Relaxed surfaces of Ti2ON2 (P1)

Miller indices refer to the conventional cell with roughly a = 8.2 Å, b = 8.2 Å, c = 8.2 Å, alpha = 109.5°, beta = 109.4°, gamma = 109.3°. A slab's termination, or an adsorbate's site, needn't be the most stable one. Unless it was free, the lattice is the bulk crystal's, which may come from another functional.

A (111) slab with H added as an adsorbate (1 H, 48 N, 24 O and 48 Ti atoms), relaxed in RPBE with the first 68 atoms held:
121
Lattice="13.4548 0 0 6.6908 11.7061 0 0 0 22.2681" pbc="T T F"
N 3.12 3.71 6.135
N 6.34 3.799 6.127
N 4.657 6.563 6.123
O 4.899 0.864 6.398
O 14.781 6.533 6.356
N 7.909 6.809 6.402
O 11.515 6.546 6.45
O 13.074 9.68 6.498
O 13.256 4.039 6.647
N 9.66 9.438 6.557
O 7.761 0.766 6.661
O 6.544 9.382 6.659
Ti 4.756 4.65 6.818
Ti 9.688 7.241 6.977
Ti 13.566 7.886 7.015
Ti 11.033 10.761 7.026
Ti 3.433 2.044 7.093
Ti 7.672 4.969 7.099
Ti 16.543 7.141 7.067
Ti 6.076 7.43 7.131
Ti 6.457 2.182 7.188
Ti 15.071 4.35 7.191
Ti 8.151 10.356 7.218
Ti 11.46 4.788 7.26
Ti 14.72 10.63 7.273
N 11.094 2.735 7.407
N 16.676 11.217 7.42
N 13.203 0.183 7.456
Ti 9.508 1.633 7.528
Ti 13.111 2.068 7.527
Ti 18.422 10.383 7.518
N 2.816 0.082 7.727
N 15.145 8.667 7.71
N 9.635 5.338 7.754
N 1.587 2.537 7.87
N 8.137 3.072 7.887
N 17.838 8.481 7.88
O 16.575 5.585 8.13
N 4.742 2.923 8.161
N 6.235 5.625 8.171
N 12.928 7.628 8.864
N 9.798 7.777 8.896
N 11.494 10.403 8.877
O 11.796 4.826 9.162
O 7.98 10.218 9.2
N 14.511 10.807 9.155
O 6.565 1.487 9.348
O 14.469 4.709 9.347
N 9.659 1.537 9.446
O 12.945 1.966 9.441
O 6.574 7.955 9.36
O 18.439 10.566 9.432
Ti 9.786 11.233 9.639
Ti 0.018 0.014 9.673
Ti 11.083 2.904 9.717
Ti 9.984 5.891 9.662
Ti 14.521 8.783 9.655
Ti 16.409 11.189 9.666
Ti 8.112 2.81 9.809
Ti 18.053 8.549 9.842
Ti 11.486 8.541 9.879
Ti 14.902 2.736 9.96
Ti 4.998 2.606 10.11
Ti 6.389 5.939 10.118
Ti 13.102 6.063 10.084
Ti 8.368 8.348 10.084
Ti 12.788 11.266 10.077
Ti 16.254 5.544 10.214
N 1.67 0.808 10.383
N 3.242 3.458 10.416
N 6.466 4.004 10.434
N 9.578 4.031 10.426
N 4.419 6.588 10.354
N 16.338 9.282 10.394
N 4.379 0.694 10.633
N 8.316 6.404 10.64
N 14.879 7.001 10.602
N 11.376 6.829 10.86
N 12.984 9.44 10.879
O 9.857 9.563 10.881
N 19.642 11.567 11.548
N 11.431 2.534 11.57
N 16.518 11.65 11.597
O 5.079 8.685 11.814
O 8.016 2.428 11.937
N 14.535 3.032 11.86
O 6.586 0.164 11.995
O 13.292 5.408 11.962
O 7.703 8.519 12.02
Ti 2.892 3.352 12.327
Ti 6.762 3.864 12.33
N 16.352 5.37 12.292
Ti 4.335 6.791 12.325
O 5.223 2.75 12.531
Ti 9.773 3.641 12.473
O 6.071 5.941 12.483
Ti 14.817 6.842 12.536
Ti 4.562 0.699 12.579
Ti 1.126 0.931 12.556
Ti 8.292 6.637 12.609
Ti 16.725 9.715 12.556
Ti 8.392 0.403 12.671
Ti 12.69 3.423 12.673
Ti 6.394 10.026 12.666
Ti 11.577 0.691 12.765
Ti 11.625 6.547 12.818
Ti 9.581 9.524 12.866
Ti 13.097 9.704 12.857
N 2.957 1.528 13.118
N 8.337 4.78 13.128
N 16.335 7.852 13.112
N 9.888 7.509 13.226
N 13.139 7.787 13.236
N 11.245 10.504 13.203
N 11.214 4.631 13.302
N 8.126 10.737 13.306
N 14.929 10.368 13.373
N 12.998 1.724 13.582
N 18.228 10.614 13.566
O 9.756 1.665 13.754
H 9.859 1.723 14.719

A (111) slab (48 N, 24 O and 48 Ti atoms), relaxed in RPBE with the first 68 atoms held:
120
Lattice="13.4548 0 0 6.6908 11.7061 0 0 0 22.2681" pbc="T T F"
N 3.12 3.71 6.135
N 6.34 3.799 6.127
N 4.657 6.563 6.123
O 4.899 0.864 6.398
O 14.781 6.533 6.356
N 7.909 6.809 6.402
O 11.515 6.546 6.45
O 13.074 9.68 6.498
O 13.256 4.039 6.647
N 9.66 9.438 6.557
O 7.761 0.766 6.661
O 6.544 9.382 6.659
Ti 4.756 4.65 6.818
Ti 9.688 7.241 6.977
Ti 13.566 7.886 7.015
Ti 11.033 10.761 7.026
Ti 3.433 2.044 7.093
Ti 7.672 4.969 7.099
Ti 16.543 7.141 7.067
Ti 6.076 7.43 7.131
Ti 6.457 2.182 7.188
Ti 15.071 4.35 7.191
Ti 8.151 10.356 7.218
Ti 11.46 4.788 7.26
Ti 14.72 10.63 7.273
N 11.094 2.735 7.407
N 16.676 11.217 7.42
N 13.203 0.183 7.456
Ti 9.508 1.633 7.528
Ti 13.111 2.068 7.527
Ti 18.422 10.383 7.518
N 2.816 0.082 7.727
N 15.145 8.667 7.71
N 9.635 5.338 7.754
N 1.587 2.537 7.87
N 8.137 3.072 7.887
N 17.838 8.481 7.88
O 16.575 5.585 8.13
N 4.742 2.923 8.161
N 6.235 5.625 8.171
N 12.928 7.628 8.864
N 9.798 7.777 8.896
N 11.494 10.403 8.877
O 11.796 4.826 9.162
O 7.98 10.218 9.2
N 14.511 10.807 9.155
O 6.565 1.487 9.348
O 14.469 4.709 9.347
N 9.659 1.537 9.446
O 12.945 1.966 9.441
O 6.574 7.955 9.36
O 18.439 10.566 9.432
Ti 9.786 11.233 9.639
Ti 0.018 0.014 9.673
Ti 11.083 2.904 9.717
Ti 9.984 5.891 9.662
Ti 14.521 8.783 9.655
Ti 16.409 11.189 9.666
Ti 8.112 2.81 9.809
Ti 18.053 8.549 9.842
Ti 11.486 8.541 9.879
Ti 14.902 2.736 9.96
Ti 4.998 2.606 10.11
Ti 6.389 5.939 10.118
Ti 13.102 6.063 10.084
Ti 8.368 8.348 10.084
Ti 12.788 11.266 10.077
Ti 16.254 5.544 10.214
N 1.678 0.81 10.35
N 3.248 3.451 10.398
N 6.471 4.023 10.419
N 9.581 4.012 10.408
N 4.411 6.593 10.35
N 16.332 9.266 10.363
N 4.379 0.69 10.62
N 8.312 6.395 10.628
N 14.872 6.998 10.597
N 11.375 6.827 10.857
N 12.984 9.442 10.872
O 9.866 9.562 10.868
N 19.639 11.594 11.532
N 11.478 2.561 11.554
N 16.536 11.626 11.557
O 5.091 8.695 11.799
O 7.944 2.404 11.894
N 14.553 3.032 11.851
O 6.577 0.163 12.004
O 13.297 5.409 11.962
O 7.723 8.539 11.981
Ti 2.927 3.337 12.322
Ti 6.775 3.855 12.322
N 16.364 5.368 12.27
Ti 4.331 6.805 12.326
O 5.174 2.789 12.482
O 6.098 5.984 12.459
Ti 14.809 6.848 12.534
Ti 4.569 0.675 12.568
Ti 1.108 0.936 12.557
Ti 9.826 3.519 12.564
Ti 8.275 6.592 12.605
Ti 16.697 9.748 12.574
Ti 6.364 10.062 12.638
Ti 8.463 0.485 12.663
Ti 12.726 3.435 12.673
Ti 11.605 6.55 12.826
Ti 13.112 9.733 12.849
Ti 11.485 0.766 12.865
Ti 9.554 9.518 12.859
N 2.959 1.518 13.102
N 8.33 4.749 13.111
N 16.338 7.85 13.097
N 9.87 7.494 13.224
N 13.136 7.798 13.219
N 11.236 10.497 13.185
N 11.217 4.619 13.312
N 8.109 10.731 13.303
N 14.948 10.408 13.357
O 9.807 1.696 13.554
N 13.021 1.738 13.582
N 18.196 10.635 13.559

A (11-3) slab (48 N, 24 O and 48 Ti atoms), relaxed in RPBE with the first 40 atoms held:
120
Lattice="13.4548 0 0 -6.6936 11.7162 0 0 0 22.2266" pbc="T T F"
N 9.607 5.721 10.111
N 6.498 5.81 10.114
N 8.146 8.464 10.12
N 8.397 2.907 10.349
N 4.713 8.29 10.37
N -2.26 8.866 10.361
O -3.551 11.298 10.548
N 9.624 0.071 10.648
N 11.122 2.76 10.57
N 3.224 5.987 10.559
N 1.622 8.664 10.632
N -0.417 11.297 10.626
Ti 6.411 9.3 10.803
Ti 3.293 9.755 10.826
Ti 7.814 0.986 10.856
Ti 6.746 3.895 10.851
Ti -2.352 6.794 10.901
Ti -0.302 9.309 10.932
Ti 8.131 6.738 11.02
Ti 11.346 0.887 11.139
Ti 1.467 6.621 11.14
Ti 4.779 0.855 11.159
Ti 9.824 4.088 11.3
Ti 5.017 6.522 11.312
Ti -3.892 9.349 11.336
Ti 1.661 0.726 11.409
Ti -0.629 3.664 11.415
Ti 2.992 4.077 11.351
O -0.133 1.539 11.54
N 1.094 4.686 11.542
N 3.091 2.036 11.553
N 6.221 2.115 11.683
O -0.491 7.366 11.695
O 5.105 10.58 11.664
N -1.923 5.082 11.831
O -5.677 10.444 11.837
O 5.022 4.505 11.861
O 8.018 4.839 12.112
N -3.777 7.503 12.101
O 6.584 7.612 12.116
N -0.245 1.795 7.433
N 2.971 1.868 7.378
N 1.294 4.641 7.409
N -2.022 4.526 7.687
N 4.533 4.877 7.684
N -5.164 10.672 7.68
N 8.244 4.784 7.765
N 6.346 7.485 7.754
N -3.788 7.779 7.791
N 9.9 2.026 7.865
O 3.178 7.432 7.937
N -2.234 10.542 7.872
Ti 1.38 2.796 8.032
Ti 9.906 5.772 8.118
Ti 6.385 5.523 8.152
Ti 7.885 8.786 8.153
Ti 0.089 0.112 8.333
Ti 3.082 0.098 8.335
Ti 4.268 2.961 8.331
Ti -0.316 5.215 8.342
Ti 11.65 2.644 8.365
Ti 8.259 2.836 8.414
Ti 2.856 5.477 8.413
Ti -2.188 8.676 8.4
Ti 4.834 8.511 8.462
O -0.024 9.209 8.524
Ti 9.683 0.196 8.71
N 7.752 0.777 8.704
Ti 1.696 8.493 8.72
N 3.124 9.936 8.698
Ti -0.688 11.517 8.725
O 6.246 3.435 9.029
O -1.611 6.724 9.023
N 6.197 9.896 9.007
O 11.736 0.552 9.214
N 4.795 1.183 9.17
O 0.995 6.574 9.174
N 2.868 3.626 9.435
O 1.308 1.011 9.466
O -0.154 3.702 9.452
N -0.231 9.654 12.835
N 8.078 0.7 12.934
N 2.926 9.728 12.86
N 11.215 1.059 13.137
N 1.714 6.783 13.113
N 4.645 0.488 13.176
O 9.934 3.485 13.19
N 4.428 6.603 13.308
N -3.551 9.916 13.287
N 1.693 0.896 13.479
Ti -0.368 1.456 13.483
Ti 3.268 1.963 13.465
N -0.473 3.405 13.511
Ti 1.087 4.894 13.505
N 2.882 4.046 13.603
Ti 6.233 1.433 13.659
Ti 4.809 4.747 13.717
Ti 0.093 7.677 13.688
Ti -5.41 10.383 13.742
Ti -1.973 4.919 13.792
Ti 4.472 10.769 13.817
Ti 3.124 8.165 13.896
Ti -1.582 10.274 13.942
Ti 9.385 1.56 13.97
Ti 6.137 7.538 14.033
Ti -3.71 7.981 14.017
Ti 8.411 4.607 14.075
Ti 1.466 10.649 14.092
O 5.178 2.856 14.311
N -0.499 5.981 14.329
O 6.584 5.545 14.449
N 7.908 8.575 14.41
O 6.366 11.321 14.35
N 9.798 5.811 14.465
N 4.854 8.86 14.557
O -1.929 8.545 14.704
O 8.194 2.84 14.823
O 1.47 8.729 14.83
O -0.236 11.39 14.863
N 2.97 11.537 14.878

A (11-3) slab (48 N, 24 O and 48 Ti atoms), relaxed in RPBE with the first 68 atoms held:
120
Lattice="13.4548 0 0 -6.6936 11.7162 0 0 0 22.2266" pbc="T T F"
N 2.971 1.868 6.128
N -0.245 1.795 6.183
N 1.294 4.641 6.159
N -2.022 4.526 6.437
N 4.533 4.877 6.434
N -5.164 10.672 6.43
N 8.244 4.784 6.515
N 6.346 7.485 6.504
N -3.788 7.779 6.541
N 9.9 2.026 6.615
N -2.234 10.542 6.622
O 3.178 7.432 6.687
Ti 1.38 2.796 6.782
Ti 6.385 5.523 6.902
Ti 9.906 5.772 6.868
Ti 7.885 8.786 6.903
Ti 0.089 0.112 7.083
Ti 3.082 0.098 7.085
Ti 11.65 2.644 7.115
Ti 4.268 2.961 7.081
Ti -0.316 5.215 7.092
Ti 8.259 2.836 7.164
Ti 2.856 5.477 7.163
Ti 4.834 8.511 7.212
Ti -2.188 8.676 7.15
O -0.024 9.209 7.274
N 3.124 9.936 7.448
Ti 9.683 0.196 7.46
N 7.752 0.777 7.454
Ti 1.696 8.493 7.47
Ti -0.688 11.517 7.475
O 6.246 3.435 7.779
O -1.611 6.724 7.773
N 6.197 9.896 7.757
N 4.795 1.183 7.92
O 0.995 6.574 7.924
O 11.736 0.552 7.964
O 1.308 1.011 8.216
N 2.868 3.626 8.185
O -0.154 3.702 8.202
N 9.607 5.721 8.861
N 6.498 5.81 8.864
N 8.146 8.464 8.87
N 8.397 2.907 9.099
N 4.713 8.29 9.12
N -2.26 8.866 9.111
N 11.122 2.76 9.32
N 3.224 5.987 9.309
O -3.551 11.298 9.298
N 9.624 0.071 9.398
N 1.622 8.664 9.382
N -0.417 11.297 9.376
Ti 7.814 0.986 9.606
Ti 6.746 3.895 9.601
Ti 6.411 9.3 9.553
Ti 3.293 9.755 9.576
Ti -2.352 6.794 9.651
Ti -0.302 9.309 9.682
Ti 8.131 6.738 9.77
Ti 4.779 0.855 9.909
Ti 11.346 0.887 9.889
Ti 1.467 6.621 9.89
Ti 2.992 4.077 10.101
Ti 9.824 4.088 10.05
Ti 5.017 6.522 10.062
Ti -3.892 9.349 10.086
Ti 1.661 0.726 10.159
Ti -0.629 3.664 10.165
O -0.124 1.543 10.368
N 3.068 2.06 10.395
N 6.211 2.103 10.438
N 1.1 4.644 10.395
O -0.484 7.342 10.443
O 5.111 10.578 10.42
N -1.872 5.097 10.614
O -5.72 10.457 10.632
O 5.008 4.458 10.668
O 7.992 4.887 10.93
N -3.801 7.483 10.897
O 6.6 7.627 10.922
N -0.243 9.64 11.58
N 2.926 9.73 11.605
N 8.076 0.704 11.683
N 4.638 0.479 11.929
N 11.206 1.059 11.887
O 9.922 3.494 11.92
N 1.72 6.787 11.861
N 4.433 6.608 12.049
N -3.554 9.912 12.022
N 1.695 0.873 12.28
Ti -0.376 1.457 12.282
Ti 3.262 1.957 12.275
N -0.491 3.406 12.329
Ti 1.092 4.882 12.314
Ti 6.223 1.414 12.421
Ti 0.11 7.675 12.439
N 2.887 4.055 12.454
Ti 4.794 4.747 12.509
Ti -5.415 10.401 12.517
Ti -1.953 4.921 12.575
Ti 3.13 8.166 12.645
Ti 4.467 10.769 12.58
Ti 9.385 1.564 12.722
Ti -1.594 10.267 12.694
Ti 6.139 7.532 12.813
Ti -3.722 7.994 12.798
Ti 1.468 10.65 12.841
Ti 8.417 4.619 12.859
O 5.193 2.84 13.083
N -0.492 5.999 13.107
O 6.346 11.322 13.133
N 7.913 8.595 13.206
O 6.563 5.564 13.26
N 9.809 5.802 13.253
N 4.842 8.859 13.324
O -1.951 8.572 13.491
O 8.233 2.845 13.603
O 1.472 8.735 13.578
O -0.237 11.389 13.608
N 2.964 11.536 13.631

A (11-3) slab (48 N, 24 O and 48 Ti atoms), relaxed in RPBE with the first 68 atoms held:
120
Lattice="13.4548 0 0 -6.6936 11.7162 0 0 0 22.2266" pbc="T T F"
O 1.47 8.729 6.147
O -0.236 11.39 6.114
N 2.97 11.537 6.099
O 8.194 2.84 6.154
O -1.929 8.545 6.273
N 4.854 8.86 6.419
O 6.584 5.545 6.527
N 9.798 5.811 6.512
N -0.499 5.981 6.647
N 7.908 8.575 6.567
O 6.366 11.321 6.626
O 5.178 2.856 6.666
Ti 8.411 4.607 6.901
Ti 6.137 7.538 6.944
Ti 1.466 10.649 6.885
Ti 9.385 1.56 7.007
Ti -3.71 7.981 6.96
Ti -1.582 10.274 7.034
Ti 3.124 8.165 7.081
Ti -1.973 4.919 7.185
Ti -5.41 10.383 7.235
Ti 4.472 10.769 7.16
Ti 6.233 1.433 7.318
Ti 4.809 4.747 7.26
Ti 0.093 7.677 7.289
N 2.882 4.046 7.374
N 1.693 0.896 7.498
Ti -0.368 1.456 7.494
Ti 3.268 1.963 7.512
N -0.473 3.405 7.466
Ti 1.087 4.894 7.472
N 4.428 6.603 7.669
N -3.551 9.916 7.69
N 4.645 0.488 7.801
N 11.215 1.059 7.84
O 9.934 3.485 7.787
N 1.714 6.783 7.864
N 8.078 0.7 8.042
N -0.231 9.654 8.141
N 2.926 9.728 8.116
O 8.018 4.839 8.865
N -3.777 7.503 8.876
O 6.584 7.612 8.861
O 5.022 4.505 9.116
N -1.923 5.082 9.146
O -5.677 10.444 9.14
N 6.221 2.115 9.294
O -0.491 7.366 9.282
O 5.105 10.58 9.312
O -0.133 1.539 9.437
N 3.091 2.036 9.424
N 1.094 4.686 9.434
Ti 1.661 0.726 9.568
Ti -0.629 3.664 9.562
Ti 2.992 4.077 9.626
Ti -3.892 9.349 9.641
Ti 9.824 4.088 9.676
Ti 5.017 6.522 9.664
Ti 4.779 0.855 9.818
Ti 11.346 0.887 9.838
Ti 1.467 6.621 9.837
Ti 8.131 6.738 9.956
Ti -0.302 9.309 10.045
Ti 7.814 0.986 10.121
Ti 6.746 3.895 10.125
Ti -2.352 6.794 10.076
Ti 6.411 9.3 10.174
Ti 3.293 9.755 10.151
N 9.576 0.092 10.312
N 11.14 2.774 10.347
N 3.227 5.986 10.33
N 1.655 8.699 10.337
O -3.574 11.279 10.276
N -0.425 11.253 10.341
N 8.44 2.901 10.605
N 4.683 8.261 10.588
N -2.261 8.887 10.603
N 6.507 5.832 10.813
N 8.169 8.456 10.842
N 9.585 5.732 10.856
O 1.347 0.993 11.531
O -0.151 3.699 11.532
N 2.863 3.632 11.553
O 11.729 0.556 11.75
N 4.765 1.164 11.801
O 1.01 6.577 11.796
O 6.248 3.435 11.929
O -1.609 6.727 11.954
N 6.196 9.893 11.958
Ti 1.706 8.51 12.249
Ti -0.698 11.503 12.242
Ti 9.668 0.204 12.256
N 7.734 0.787 12.27
N 3.135 9.946 12.284
O -0.025 9.207 12.443
Ti 8.269 2.838 12.541
Ti 4.824 8.5 12.496
Ti 0.095 0.101 12.637
Ti 11.661 2.645 12.597
Ti 4.273 2.969 12.64
Ti -0.324 5.219 12.63
Ti 2.847 5.475 12.552
Ti -2.19 8.684 12.561
Ti 3.077 0.125 12.7
Ti 6.391 5.534 12.791
Ti 9.902 5.779 12.843
Ti 7.887 8.781 12.808
Ti 1.38 2.804 12.955
O 3.183 7.432 13.023
N 9.903 2.029 13.092
N -2.238 10.544 13.114
N 8.238 4.791 13.19
N 6.351 7.484 13.201
N -3.79 7.781 13.175
N -2.023 4.524 13.277
N 4.538 4.885 13.269
N -5.173 10.673 13.311
N -0.245 1.795 13.533
N 2.982 1.883 13.626
N 1.295 4.649 13.569

A (11-3) slab with H added as an adsorbate (1 H, 48 N, 24 O and 48 Ti atoms, net moment 0.6 μB), relaxed in RPBE with the first 68 atoms held:
121
Lattice="13.4548 0 0 -6.6936 11.7162 0 0 0 22.2266" pbc="T T F"
O 1.47 8.729 6.147
O -0.236 11.39 6.114
N 2.97 11.537 6.099
O 8.194 2.84 6.154
O -1.929 8.545 6.273
N 4.854 8.86 6.419
O 6.584 5.545 6.527
N 9.798 5.811 6.512
N -0.499 5.981 6.647
N 7.908 8.575 6.567
O 6.366 11.321 6.626
O 5.178 2.856 6.666
Ti 8.411 4.607 6.901
Ti 6.137 7.538 6.944
Ti 1.466 10.649 6.885
Ti 9.385 1.56 7.007
Ti -3.71 7.981 6.96
Ti -1.582 10.274 7.034
Ti 3.124 8.165 7.081
Ti -1.973 4.919 7.185
Ti -5.41 10.383 7.235
Ti 4.472 10.769 7.16
Ti 6.233 1.433 7.318
Ti 4.809 4.747 7.26
Ti 0.093 7.677 7.289
N 2.882 4.046 7.374
N 1.693 0.896 7.498
Ti -0.368 1.456 7.494
Ti 3.268 1.963 7.512
N -0.473 3.405 7.466
Ti 1.087 4.894 7.472
N 4.428 6.603 7.669
N -3.551 9.916 7.69
N 4.645 0.488 7.801
N 11.215 1.059 7.84
O 9.934 3.485 7.787
N 1.714 6.783 7.864
N 8.078 0.7 8.042
N -0.231 9.654 8.141
N 2.926 9.728 8.116
O 8.018 4.839 8.865
N -3.777 7.503 8.876
O 6.584 7.612 8.861
O 5.022 4.505 9.116
N -1.923 5.082 9.146
O -5.677 10.444 9.14
N 6.221 2.115 9.294
O -0.491 7.366 9.282
O 5.105 10.58 9.312
O -0.133 1.539 9.437
N 3.091 2.036 9.424
N 1.094 4.686 9.434
Ti 1.661 0.726 9.568
Ti -0.629 3.664 9.562
Ti 2.992 4.077 9.626
Ti -3.892 9.349 9.641
Ti 9.824 4.088 9.676
Ti 5.017 6.522 9.664
Ti 4.779 0.855 9.818
Ti 11.346 0.887 9.838
Ti 1.467 6.621 9.837
Ti 8.131 6.738 9.956
Ti -0.302 9.309 10.045
Ti 7.814 0.986 10.121
Ti 6.746 3.895 10.125
Ti -2.352 6.794 10.076
Ti 6.411 9.3 10.174
Ti 3.293 9.755 10.151
N 9.577 0.078 10.317
N 1.65 8.701 10.348
N -0.418 11.257 10.343
N 11.121 2.772 10.387
N 3.23 5.987 10.362
O -3.59 11.285 10.363
N 8.432 2.901 10.614
N 4.686 8.265 10.598
N -2.264 8.89 10.611
N 6.507 5.83 10.82
N 8.162 8.457 10.846
N 9.579 5.735 10.865
O 1.298 0.989 11.566
N 2.862 3.622 11.579
O -0.137 3.673 11.555
O 11.719 0.586 11.773
N 4.775 1.16 11.813
O 1.013 6.576 11.82
O 6.255 3.433 11.948
O -1.607 6.728 11.969
N 6.194 9.906 11.967
Ti 9.682 0.195 12.248
Ti -0.67 11.484 12.241
N 7.735 0.784 12.28
Ti 1.699 8.512 12.252
N 3.138 9.95 12.304
Ti 11.569 2.658 12.546
Ti 8.237 2.844 12.538
Ti 2.863 5.481 12.543
Ti 4.81 8.499 12.5
O -0.025 9.233 12.453
Ti 3.121 0.127 12.63
Ti -0.32 5.203 12.63
Ti -2.194 8.674 12.559
Ti 0.135 0.002 12.652
Ti 4.293 2.966 12.655
Ti 6.397 5.535 12.79
Ti 9.895 5.784 12.841
Ti 7.881 8.754 12.809
Ti 1.449 2.842 12.9
O 3.192 7.44 13.035
N 9.884 2.054 13.115
N -2.251 10.545 13.108
N 8.235 4.797 13.201
N 6.353 7.491 13.205
N -3.796 7.777 13.18
N -2.029 4.515 13.27
N 4.543 4.899 13.268
N -5.17 10.648 13.335
N -0.278 1.759 13.649
N 2.992 1.901 13.621
N 1.294 4.624 13.584
H -0.321 1.872 14.669

A (11-3) slab with H added as an adsorbate (1 H, 48 N, 24 O and 48 Ti atoms, net moment 0.9 μB), relaxed in RPBE with the first 68 atoms held:
121
Lattice="13.4548 0 0 -6.6936 11.7162 0 0 0 22.2266" pbc="T T F"
N 2.971 1.868 6.128
N -0.245 1.795 6.183
N 1.294 4.641 6.159
N -2.022 4.526 6.437
N 4.533 4.877 6.434
N -5.164 10.672 6.43
N 8.244 4.784 6.515
N 6.346 7.485 6.504
N -3.788 7.779 6.541
N 9.9 2.026 6.615
N -2.234 10.542 6.622
O 3.178 7.432 6.687
Ti 1.38 2.796 6.782
Ti 6.385 5.523 6.902
Ti 9.906 5.772 6.868
Ti 7.885 8.786 6.903
Ti 0.089 0.112 7.083
Ti 3.082 0.098 7.085
Ti 11.65 2.644 7.115
Ti 4.268 2.961 7.081
Ti -0.316 5.215 7.092
Ti 8.259 2.836 7.164
Ti 2.856 5.477 7.163
Ti 4.834 8.511 7.212
Ti -2.188 8.676 7.15
O -0.024 9.209 7.274
N 3.124 9.936 7.448
Ti 9.683 0.196 7.46
N 7.752 0.777 7.454
Ti 1.696 8.493 7.47
Ti -0.688 11.517 7.475
O 6.246 3.435 7.779
O -1.611 6.724 7.773
N 6.197 9.896 7.757
N 4.795 1.183 7.92
O 0.995 6.574 7.924
O 11.736 0.552 7.964
O 1.308 1.011 8.216
N 2.868 3.626 8.185
O -0.154 3.702 8.202
N 9.607 5.721 8.861
N 6.498 5.81 8.864
N 8.146 8.464 8.87
N 8.397 2.907 9.099
N 4.713 8.29 9.12
N -2.26 8.866 9.111
N 11.122 2.76 9.32
N 3.224 5.987 9.309
O -3.551 11.298 9.298
N 9.624 0.071 9.398
N 1.622 8.664 9.382
N -0.417 11.297 9.376
Ti 7.814 0.986 9.606
Ti 6.746 3.895 9.601
Ti 6.411 9.3 9.553
Ti 3.293 9.755 9.576
Ti -2.352 6.794 9.651
Ti -0.302 9.309 9.682
Ti 8.131 6.738 9.77
Ti 4.779 0.855 9.909
Ti 11.346 0.887 9.889
Ti 1.467 6.621 9.89
Ti 2.992 4.077 10.101
Ti 9.824 4.088 10.05
Ti 5.017 6.522 10.062
Ti -3.892 9.349 10.086
Ti 1.661 0.726 10.159
Ti -0.629 3.664 10.165
O -0.119 1.585 10.366
N 3.052 2.06 10.407
N 6.211 2.104 10.443
N 1.101 4.654 10.397
O 5.106 10.584 10.435
O -0.481 7.351 10.452
N -1.889 5.107 10.628
O -5.726 10.453 10.646
O 4.991 4.456 10.669
O 7.99 4.885 10.942
N -3.802 7.487 10.903
O 6.62 7.609 10.931
N -0.241 9.654 11.582
N 2.967 9.705 11.639
N 8.073 0.707 11.694
N 4.643 0.487 11.944
N 11.182 1.052 11.883
O 9.928 3.497 11.936
N 1.726 6.817 11.871
N -3.558 9.915 12.034
N 4.473 6.637 12.054
Ti -0.311 1.481 12.28
Ti 3.257 1.95 12.29
Ti 1.072 4.883 12.315
N 1.677 0.88 12.354
Ti 6.225 1.428 12.413
N -0.479 3.408 12.357
Ti 0.095 7.678 12.431
N 2.887 4.07 12.473
Ti 4.732 4.727 12.503
Ti -5.403 10.396 12.52
Ti 4.468 10.895 12.514
Ti -1.954 4.923 12.576
Ti 9.38 1.575 12.741
Ti 3.069 8.16 12.69
Ti -1.587 10.271 12.701
Ti 6.209 7.421 12.824
Ti -3.717 7.99 12.8
Ti 8.454 4.613 12.859
Ti 1.463 10.676 12.855
O 5.214 2.871 13.083
N -0.49 6.003 13.106
O 6.293 11.277 13.125
N 7.906 8.583 13.217
O 6.607 5.608 13.289
N 9.823 5.814 13.266
O -1.94 8.562 13.481
O 8.249 2.859 13.636
O 1.462 8.743 13.603
N 4.814 8.726 13.579
O -0.231 11.382 13.626
N 2.955 11.559 13.648
H 5.009 9.105 14.513
